Relaxed surfaces of LaSrAu3 (Cmcm)

Miller indices refer to the conventional cell with roughly a = 3.9 Å, b = 28.8 Å, c = 4.7 Å. A slab's termination, or an adsorbate's site, needn't be the most stable one. Unless it was free, the lattice is the bulk crystal's, which may come from another functional.

A (010) slab (6 Au, 2 La and 2 Sr atoms), relaxed in r2SCAN:
10
Lattice="3.9375 0 0 0 4.6245 0 0 0 27.5165" pbc="T T F"
Sr 0 3.468 7.792
Au 1.969 1.156 8.759
Au 1.969 3.468 10.325
La 0 1.156 11.714
Au 1.969 3.468 13.053
Au 1.969 1.156 14.464
La 0 3.468 15.802
Au 1.969 1.156 17.192
Au 1.969 3.468 18.758
Sr 0 1.156 19.725
